Relaxed structures: P4/mmm MnGa(001) on Pm-3m RbCaF3(100)

5 cells of MnGa(001) on 2 of RbCaF3(100), with [2-10] along [011]; the film is strained by +1.5% and +1.5% in the plane and −1.6% along its normal. The learned potential PET-MAD placed the film on the substrate, for up to three pairs of terminations. DFT then relaxed up to 6 Å on each side of the interface, with the rest of the substrate held and the rest of the film rigid, and the same atoms of each slab alone.

The interface (10 Ca, 30 F, 20 Ga, 20 Mn and 10 Rb atoms), relaxed in r2SCAN+rVV10:
90
Lattice="4.4376 4.4376 0 -4.4376 4.4376 0 0 0 50.4" pbc="T T F"
F -2.22 2.223 7.549
F 2.217 2.223 7.549
Rb -0.002 4.436 7.767
Rb 4.436 4.436 7.767
F -0.004 2.214 9.784
Ca 2.214 2.217 9.751
F -2.224 4.437 9.788
F 2.213 4.437 9.788
F -0.004 6.652 9.784
Ca 2.214 6.655 9.751
F -2.218 2.222 11.983
F 2.219 2.222 11.983
Rb -0.006 4.434 12.014
Rb 4.432 4.434 12.014
Ca -2.219 2.219 14.199
F 0 2.219 14.199
Ca 2.219 2.219 14.199
F -2.219 4.438 14.199
F 2.219 4.438 14.199
F 0 6.657 14.199
Rb 0 0 16.418
F -2.219 2.219 16.418
F 2.219 2.219 16.418
Rb 0 4.438 16.418
Ca -2.219 2.219 18.637
F 0 2.219 18.637
Ca 2.219 2.219 18.637
F -2.219 4.438 18.637
F 2.219 4.438 18.637
F 0 6.657 18.637
Rb 0 0 20.855
F -2.219 2.219 20.855
F 2.219 2.219 20.855
Rb 0 4.438 20.855
Ca -2.219 2.219 23.074
F 0 2.219 23.074
Ca 2.219 2.219 23.074
F -2.219 4.438 23.074
F 2.219 4.438 23.074
F 0 6.657 23.074
Rb -4.416 4.429 25.198
Rb -0.04 4.445 25.192
F -2.335 2.521 25.275
F -2.11 6.364 25.275
F 2.198 4.446 26.865
F -0.009 2.213 27.087
Ca 2.191 2.309 27.415
Ca 2.228 6.582 27.418
F -0.009 6.688 27.505
F -2.208 4.449 28.034
Mn -2.184 4.46 30.066
Mn -0.479 0.967 30.411
Mn 0.546 3.541 30.419
Mn 1.352 6.202 30.54
Mn -1.279 7.165 30.515
Ga -0.457 5.307 32.148
Ga 0.521 8.069 32.146
Ga 1.363 1.766 32.167
Ga -1.292 2.734 32.172
Ga 2.258 4.464 32.241
Mn 1.361 6.261 33.934
Mn -1.292 7.112 33.937
Mn -0.395 0.915 33.958
Mn 0.465 3.582 33.957
Mn -2.185 4.468 33.997
Ga 1.366 1.805 35.718
Ga -1.297 2.693 35.718
Ga 2.253 4.468 35.718
Ga -0.409 5.355 35.718
Ga 0.478 8.018 35.718
Mn -0.409 0.918 37.509
Mn 0.478 3.58 37.509
Mn -2.184 4.468 37.509
Mn 1.366 6.243 37.509
Mn -1.297 7.13 37.509
Ga 1.366 1.805 39.3
Ga -1.297 2.693 39.3
Ga 2.253 4.468 39.3
Ga -0.409 5.355 39.3
Ga 0.478 8.018 39.3
Mn -0.409 0.918 41.092
Mn 0.478 3.58 41.092
Mn -2.184 4.468 41.092
Mn 1.366 6.243 41.092
Mn -1.297 7.13 41.092
Ga 1.366 1.805 42.883
Ga -1.297 2.693 42.883
Ga 2.253 4.468 42.883
Ga -0.409 5.355 42.883
Ga 0.478 8.018 42.883

The strained slab of P4/mmm MnGa(001) alone (20 Ga and 20 Mn atoms), relaxed in r2SCAN+rVV10:
40
Lattice="4.4376 4.4376 0 -4.4376 4.4376 0 0 0 25.6" pbc="T T F"
Mn -0.421 0.921 6.59
Mn 0.466 3.584 6.59
Mn -2.196 4.471 6.59
Mn 1.354 6.246 6.59
Mn -1.309 7.134 6.59
Ga 1.354 1.809 8.344
Ga -1.309 2.696 8.344
Ga 2.241 4.471 8.344
Ga -0.421 5.359 8.344
Ga 0.466 8.021 8.344
Mn -0.421 0.921 10.12
Mn 0.466 3.584 10.12
Mn -2.196 4.471 10.12
Mn 1.354 6.247 10.12
Mn -1.309 7.134 10.12
Ga 1.354 1.809 11.904
Ga -1.309 2.696 11.904
Ga 2.241 4.471 11.904
Ga -0.421 5.359 11.904
Ga 0.466 8.021 11.904
Mn -0.421 0.921 13.696
Mn 0.466 3.584 13.696
Mn -2.196 4.471 13.696
Mn 1.354 6.246 13.696
Mn -1.309 7.134 13.696
Ga 1.354 1.809 15.487
Ga -1.309 2.696 15.487
Ga 2.241 4.471 15.487
Ga -0.421 5.359 15.487
Ga 0.466 8.021 15.487
Mn -0.421 0.921 17.278
Mn 0.466 3.584 17.278
Mn -2.196 4.471 17.278
Mn 1.354 6.246 17.278
Mn -1.309 7.134 17.278
Ga 1.354 1.809 19.07
Ga -1.309 2.696 19.07
Ga 2.241 4.471 19.07
Ga -0.421 5.359 19.07
Ga 0.466 8.021 19.07

The interface (10 Ca, 30 F, 20 Ga, 20 Mn and 10 Rb atoms), relaxed in r2SCAN+rVV10:
90
Lattice="4.4376 4.4376 0 -4.4376 4.4376 0 0 0 48" pbc="T T F"
F -0.003 2.216 6.649
F -2.227 4.437 6.644
F 2.211 4.437 6.644
F -0.003 6.654 6.649
Ca 2.216 2.218 6.654
Ca 2.216 6.655 6.654
F -2.218 2.219 8.812
Rb -0.003 4.438 8.791
Rb 4.434 4.438 8.791
F -2.218 6.656 8.812
Ca -2.219 2.219 11.034
F 0 2.219 11.034
Ca 2.219 2.219 11.034
F -2.219 4.438 11.034
F 2.219 4.438 11.034
F 0 6.657 11.034
Rb 0 0 13.253
F -2.219 2.219 13.253
F 2.219 2.219 13.253
Rb 0 4.438 13.253
Ca -2.219 2.219 15.472
F 0 2.219 15.472
Ca 2.219 2.219 15.472
F -2.219 4.438 15.472
F 2.219 4.438 15.472
F 0 6.657 15.472
Rb 0 0 17.691
F -2.219 2.219 17.691
F 2.219 2.219 17.691
Rb 0 4.438 17.691
Ca -2.219 2.219 19.91
F 0 2.219 19.91
Ca 2.219 2.219 19.91
F -2.219 4.438 19.91
F 2.219 4.438 19.91
F 0 6.657 19.91
Rb 0.006 4.475 22.058
F 2.087 6.631 22.119
F -2.085 6.68 22.119
Rb -0.006 8.836 22.059
F 0.001 2.217 23.971
F -2.217 4.436 24.202
Ca -2.183 2.233 24.33
Ca 2.185 2.201 24.33
F 2.221 4.436 24.295
F 0.001 6.654 24.397
Rb 0.063 4.448 26.143
Rb 4.377 4.422 26.143
F 1.671 2.07 26.537
F -1.67 2.363 26.538
Mn 1.564 1.798 28.698
Mn -1.559 2.634 28.699
Mn 2.22 4.434 29.286
Mn -0.344 5.337 29.284
Mn 0.347 7.967 29.283
Ga -0.413 0.97 30.828
Ga 0.416 3.459 30.829
Ga -2.218 4.434 30.828
Ga 1.401 6.256 30.936
Ga -1.399 7.05 30.936
Mn 2.22 4.434 32.638
Mn -0.456 5.303 32.638
Mn 0.459 8.002 32.638
Mn 1.312 1.768 32.701
Mn -1.31 2.662 32.701
Ga -0.442 0.883 34.42
Ga 0.445 3.546 34.42
Ga -2.217 4.434 34.42
Ga 1.333 6.209 34.42
Ga -1.33 7.096 34.42
Mn 1.333 1.771 36.212
Mn -1.33 2.659 36.212
Mn 2.22 4.434 36.212
Mn -0.442 5.321 36.212
Mn 0.445 7.984 36.212
Ga -0.442 0.883 38.003
Ga 0.445 3.546 38.003
Ga -2.217 4.434 38.003
Ga 1.333 6.209 38.003
Ga -1.33 7.096 38.003
Mn 1.333 1.771 39.794
Mn -1.33 2.659 39.794
Mn 2.22 4.434 39.794
Mn -0.442 5.321 39.794
Mn 0.445 7.984 39.794
Ga -0.442 0.883 41.586
Ga 0.445 3.546 41.586
Ga -2.217 4.434 41.586
Ga 1.333 6.209 41.586
Ga -1.33 7.096 41.586

The interface (10 Ca, 30 F, 20 Ga, 20 Mn and 10 Rb atoms), relaxed in r2SCAN+rVV10:
90
Lattice="4.4376 4.4376 0 -4.4376 4.4376 0 0 0 50.4" pbc="T T F"
F -2.22 2.223 7.489
F 2.217 2.223 7.489
Rb -0.002 4.436 7.708
Rb 4.436 4.436 7.708
F -0.004 2.214 9.725
Ca 2.214 2.217 9.692
F -2.224 4.437 9.728
F 2.213 4.437 9.728
F -0.004 6.652 9.725
Ca 2.214 6.655 9.692
F -2.218 2.222 11.924
F 2.219 2.222 11.924
Rb -0.006 4.434 11.955
Rb 4.432 4.434 11.955
Ca -2.219 2.219 14.139
F 0 2.219 14.139
Ca 2.219 2.219 14.139
F -2.219 4.438 14.139
F 2.219 4.438 14.139
F 0 6.657 14.139
Rb 0 0 16.358
F -2.219 2.219 16.358
F 2.219 2.219 16.358
Rb 0 4.438 16.358
Ca -2.219 2.219 18.577
F 0 2.219 18.577
Ca 2.219 2.219 18.577
F -2.219 4.438 18.577
F 2.219 4.438 18.577
F 0 6.657 18.577
Rb 0 0 20.796
F -2.219 2.219 20.796
F 2.219 2.219 20.796
Rb 0 4.438 20.796
Ca -2.219 2.219 23.015
F 0 2.219 23.015
Ca 2.219 2.219 23.015
F -2.219 4.438 23.015
F 2.219 4.438 23.015
F 0 6.657 23.015
Rb -0.003 4.443 25.145
Rb 4.432 4.436 25.145
F -1.904 6.632 25.238
F 1.898 6.67 25.238
F -0.011 2.229 26.915
F 2.221 4.432 27.1
F -2.257 4.431 27.163
Ca -2.161 2.213 27.399
Ca 2.14 2.214 27.395
F -0.016 6.611 28.369
Ga 1.678 3.044 30.44
Ga -0.92 3.851 30.403
Ga -3.565 4.883 30.406
Ga 2.712 5.684 30.433
Ga -0.024 6.584 30.353
Mn -2.707 3.029 32.136
Mn 3.532 3.908 32.134
Mn 0.857 4.823 32.133
Mn -1.778 5.701 32.138
Mn -0.025 2.147 32.255
Ga 1.76 3.04 33.936
Ga -0.921 3.931 33.936
Ga -3.567 4.798 33.936
Ga 2.629 5.69 33.935
Ga -0.024 6.584 33.94
Mn -0.025 2.146 35.724
Mn -2.687 3.033 35.724
Mn 3.526 3.921 35.724
Mn 0.863 4.808 35.724
Mn -1.8 5.696 35.724
Ga 1.75 3.033 37.515
Ga -0.912 3.921 37.515
Ga -3.575 4.808 37.515
Ga 2.638 5.696 37.515
Ga -0.024 6.583 37.515
Mn -0.025 2.146 39.306
Mn -2.687 3.033 39.306
Mn 3.526 3.921 39.306
Mn 0.863 4.808 39.306
Mn -1.8 5.696 39.306
Ga 1.75 3.033 41.098
Ga -0.912 3.921 41.098
Ga -3.575 4.808 41.098
Ga 2.638 5.696 41.098
Ga -0.024 6.583 41.098
Mn -0.025 2.146 42.889
Mn -2.687 3.033 42.889
Mn 3.526 3.921 42.889
Mn 0.863 4.808 42.889
Mn -1.8 5.696 42.889

The strained slab of P4/mmm MnGa(001) alone (20 Ga and 20 Mn atoms), relaxed in r2SCAN+rVV10:
40
Lattice="4.4376 4.4376 0 -4.4376 4.4376 0 0 0 25.6" pbc="T T F"
Ga 1.75 3.032 6.53
Ga -0.913 3.92 6.53
Ga -3.575 4.807 6.53
Ga 2.637 5.695 6.53
Ga -0.025 6.582 6.53
Mn -0.025 2.145 8.322
Mn -2.688 3.032 8.322
Mn 3.525 3.92 8.322
Mn 0.862 4.807 8.322
Mn -1.8 5.695 8.322
Ga 1.75 3.032 10.113
Ga -0.913 3.92 10.113
Ga -3.575 4.807 10.113
Ga 2.637 5.695 10.113
Ga -0.025 6.582 10.113
Mn -0.025 2.145 11.904
Mn -2.688 3.032 11.904
Mn 3.525 3.92 11.904
Mn 0.862 4.807 11.904
Mn -1.8 5.695 11.904
Ga 1.75 3.032 13.696
Ga -0.913 3.92 13.696
Ga -3.575 4.807 13.696
Ga 2.637 5.695 13.696
Ga -0.025 6.582 13.696
Mn -0.025 2.145 15.487
Mn -2.688 3.032 15.487
Mn 3.525 3.92 15.487
Mn 0.862 4.807 15.487
Mn -1.8 5.695 15.487
Ga 1.75 3.032 17.278
Ga -0.913 3.92 17.278
Ga -3.575 4.807 17.278
Ga 2.637 5.695 17.278
Ga -0.025 6.582 17.278
Mn -0.025 2.145 19.07
Mn -2.688 3.032 19.07
Mn 3.525 3.92 19.07
Mn 0.862 4.807 19.07
Mn -1.8 5.695 19.07
